Relaxed structures: Sr2AlTaO6

In Sr2AlTaO6, every Sr atom was replaced by Mg, Ca or Ba. Each began in the structure of Sr2AlTaO6, and the atoms and the lattice relaxed within its symmetry.

Mg2AlTaO6 (Fm-3m), unstable to distortion according to a learned potential, relaxed in r2SCAN:
{"group": "Fm-3m", "cell": {"a": 7.567}, "sites": [["Al", "4a", 0, 0, 0], ["Mg", "8c", 0.25, 0.25, 0.25], ["O", "24e", 0, 0, 0.2431], ["Ta", "4b", 0, 0, 0.5]]}

Ba2AlTaO6 (Fm-3m), held on the lattice of Sr2AlTaO6, relaxed in r2SCAN:
{"group": "Fm-3m", "cell": {"a": 7.787}, "sites": [["Al", "4a", 0, 0, 0], ["Ba", "8c", 0.25, 0.25, 0.25], ["O", "24e", 0, 0, 0.246], ["Ta", "4b", 0, 0, 0.5]]}

Ba2AlTaO6 (Fm-3m), held on the lattice of Sr2AlTaO6, relaxed in PBEsol:
{"group": "Fm-3m", "cell": {"a": 7.769}, "sites": [["Al", "4a", 0, 0, 0], ["Ba", "8c", 0.25, 0.25, 0.25], ["O", "24e", 0, 0, 0.2459], ["Ta", "4b", 0, 0, 0.5]]}
